Relaxed surfaces of Pr4Mn8Si3GeC4 (Pmm2)

Miller indices refer to the conventional cell with roughly a = 7.3 Å, b = 3.9 Å, c = 11.1 Å. A slab's termination, or an adsorbate's site, needn't be the most stable one. Unless it was free, the lattice is the bulk crystal's, which may come from another functional.

A (211) slab (16 C, 4 Ge, 32 Mn, 16 Pr and 12 Si atoms), relaxed in r2SCAN with the first 40 atoms held:
80
Lattice="10.7111 0 0 2.9458 11.4066 0 0 0 24.8765" pbc="T T F"
Mn 7.771 3.664 10.397
Mn 9.243 9.306 10.382
Ge 5.344 2.868 10.487
Si 6.825 8.549 10.492
Mn 2.992 3.554 11.006
Pr 10.73 4.909 10.997
Mn 4.462 9.187 10.987
Pr 12.188 10.563 10.968
C 2.713 5.41 11.131
C 4.193 11.031 11.119
C 9.526 11.048 11.099
Mn 0.929 1.476 11.199
C 8.097 5.391 11.157
Pr 3.944 0.119 11.255
Pr 5.433 5.872 11.285
Mn 2.445 7.251 11.264
Si 9.331 2.159 11.764
Si 10.794 7.89 11.76
Mn 6.942 1.343 11.893
Mn 8.376 7.132 11.87
Mn 4.906 3.058 12.999
Mn 6.377 8.701 12.983
Ge 2.478 2.263 13.089
Si 3.96 7.944 13.094
Mn 10.837 2.949 13.608
Pr 7.865 4.304 13.598
Mn 12.308 8.582 13.589
Pr 9.322 9.957 13.57
C 10.559 4.804 13.732
C 6.661 10.443 13.701
C 12.039 10.426 13.721
Mn 8.774 0.87 13.801
C 5.231 4.785 13.759
Pr 2.568 5.266 13.887
Mn 10.291 6.646 13.866
Pr 4.024 10.921 13.857
Si 6.465 1.554 14.366
Si 7.928 7.285 14.362
Mn 4.077 0.737 14.495
Mn 5.51 6.527 14.472
Ge 8.216 3.414 7.89
Mn 10.529 4.201 7.944
Mn 11.962 9.861 7.943
Si 9.648 9.091 7.99
C 4.045 0.255 8.403
Mn 5.861 4.161 8.373
Pr 2.782 5.534 8.433
C 5.485 6.011 8.434
Mn 7.331 9.793 8.394
Pr 4.261 11.199 8.414
C 9.418 0.22 8.507
C 10.92 5.967 8.539
Pr 6.788 0.707 8.639
Mn 3.808 2.097 8.62
Pr 8.258 6.435 8.651
Mn 5.277 7.855 8.697
Si 1.518 2.754 9.129
Si 2.931 8.462 9.17
Mn 9.807 1.922 9.257
Mn 11.211 7.67 9.271
Mn 2.033 2.493 15.643
Mn 3.547 8.157 15.579
Si 11.823 7.373 15.681
Ge 10.275 1.671 15.76
Mn 7.941 2.319 16.207
Pr 5.018 3.715 16.218
Mn 9.48 7.989 16.155
Pr 6.504 9.389 16.209
C 3.842 9.853 16.314
Mn 5.933 0.277 16.438
C 2.391 4.218 16.358
C 7.752 4.16 16.445
Pr 10.492 4.641 16.432
C 9.273 9.842 16.418
Pr 11.969 10.296 16.413
Mn 7.42 6.033 16.459
Mn 1.326 0.201 16.927
Si 3.603 0.985 16.892
Mn 2.793 5.983 16.912
Si 5.106 6.739 16.865

A (001) slab (4 C, 1 Ge, 8 Mn, 4 Pr and 3 Si atoms), relaxed in r2SCAN with the first 8 atoms held:
20
Lattice="3.9174 0 0 0 7.3036 0 0 0 25.3616" pbc="T T F"
Pr 0 7.214 11.078
C 1.959 1.76 11.596
C 1.959 5.453 11.584
Pr 0 3.648 12.081
Mn 1.959 1.367 13.42
Mn 1.959 5.862 13.441
Si 0 0.003 14.155
Si 1.959 3.588 14.509
Mn 0 1.275 7.881
Mn 0 5.809 7.941
Si 1.959 7.224 8.489
Ge 0 3.522 8.898
Mn 1.959 2.186 9.742
Mn 1.959 4.949 9.729
Mn 0 2.207 15.202
Mn 0 5.05 15.189
Pr 1.959 7.277 16.615
C 0 1.907 16.956
C 0 5.368 16.975
Pr 1.959 3.652 17.476

A (100) slab (8 C, 2 Ge, 16 Mn, 8 Pr and 6 Si atoms, net moment 0.3 μB), relaxed in r2SCAN with the first 14 atoms held:
40
Lattice="3.9174 0 0 0 11.1105 0 0 0 28.815" pbc="T T F"
C 1.959 5.528 11.849
C 0 0.055 11.86
Mn 0 1.877 12.274
Mn 1.959 7.359 12.277
Si 1.959 2.596 13.646
Ge 0 8.131 13.633
Pr 0 5.023 13.732
Pr 1.959 10.633 13.708
Mn 0 1.868 15.083
Mn 1.959 7.361 15.084
C 0 0.004 15.479
C 1.959 5.501 15.542
Mn 1.959 3.639 15.932
Mn 0 9.273 15.99
Mn 0 1.93 7.833
Mn 1.959 7.482 7.879
C 0 0.005 8.265
C 1.959 5.638 8.29
Mn 1.959 3.818 8.6
Mn 0 9.375 8.662
Pr 1.959 0.553 9.918
Pr 0 6.089 9.959
Si 0 3.045 10.076
Si 1.959 8.599 10.127
Mn 1.959 3.706 11.449
Mn 0 9.36 11.381
Pr 1.959 0.491 17.295
Si 0 2.913 17.346
Pr 0 5.997 17.32
Si 1.959 8.498 17.36
Mn 1.959 3.641 18.713
Mn 0 9.233 18.683
C 1.959 5.47 19.305
C 0 11.047 19.294
Mn 0 1.796 19.569
Mn 1.959 7.351 19.59
Si 1.959 2.447 20.861
Pr 0 4.914 20.925
Pr 1.959 10.49 20.907
Ge 0 8.03 20.963

A (111) slab (16 C, 4 Ge, 32 Mn, 16 Pr and 12 Si atoms, net moment 0.4 μB), relaxed in r2SCAN with the first 30 atoms held:
80
Lattice="8.2878 0 0 1.9555 11.6175 0 0 0 28.4842" pbc="T T F"
Si 7.43 1.914 12.048
Si 8.394 7.75 12.049
Ge 3.203 2.311 12.123
C 5.835 5.043 12.11
Si 4.192 8.098 12.123
C 6.757 10.805 12.065
Mn 5.269 0.871 12.841
Mn 6.196 6.763 12.838
Pr 3.319 5.263 13.091
Pr 4.275 11.023 13.064
Mn 1.089 2.744 13.394
Mn 2.064 8.484 13.371
C 9.017 4.556 13.746
C 10.003 10.284 13.726
Mn 7.636 0.473 14.048
Mn 8.67 6.354 14.101
Pr 6.461 3.812 14.409
Pr 7.419 9.571 14.383
Mn 4.539 8.075 14.635
Mn 3.562 2.326 14.654
Si 5.578 0.905 15.35
Ge 1.351 1.301 15.424
C 3.983 4.034 15.412
Si 6.543 6.741 15.351
Si 2.34 7.089 15.424
C 4.905 9.796 15.366
Mn 4.344 5.753 16.14
Mn 5.372 11.479 16.143
Pr 1.467 4.254 16.392
Pr 2.423 10.014 16.365
Pr 2.602 11.552 7.928
Pr 1.647 5.773 7.953
Mn 7.23 4.191 8.25
Mn 8.197 9.989 8.249
Si 1.06 2.87 8.691
C 6.663 0.146 8.81
Ge 5.007 3.315 8.756
C 7.67 5.952 8.824
Si 1.969 8.68 8.767
Si 6.062 9.08 8.947
Mn 7.086 1.884 9.521
Mn 8.023 7.686 9.562
Pr 4.209 0.411 9.795
Pr 5.201 6.233 9.813
Mn 2.95 3.727 10.04
Mn 3.932 9.478 10.022
C 3.547 11.306 10.319
C 2.586 5.515 10.372
Mn 1.192 1.5 10.712
Mn 2.225 7.324 10.783
Pr 9.29 10.549 11.141
Pr 8.329 4.783 11.172
Mn 5.424 3.334 11.327
Mn 6.389 9.083 11.39
Mn 7.543 1.683 16.734
Mn 8.52 7.486 16.677
C 7.192 3.503 17.113
C 8.185 9.285 17.077
Mn 6.809 5.325 17.407
Mn 7.742 11.094 17.401
Pr 4.614 2.815 17.721
Pr 5.591 8.576 17.688
Mn 2.711 7.09 17.908
Mn 1.696 1.341 17.998
C 3.091 8.762 18.63
Si 3.691 0.019 18.69
C 2.145 3.061 18.684
Si 4.667 5.853 18.657
Si 8.79 6.097 18.708
Ge 7.8 0.253 18.86
Mn 2.53 4.803 19.278
Mn 3.575 10.474 19.297
Pr 8.02 3.215 19.639
Pr 9 8.961 19.616
Mn 6.676 6.482 19.924
Mn 5.657 0.732 20.031
C 6.614 8.269 20.294
C 5.607 2.531 20.356
Mn 6.011 10.036 20.53
Mn 5.119 4.34 20.555
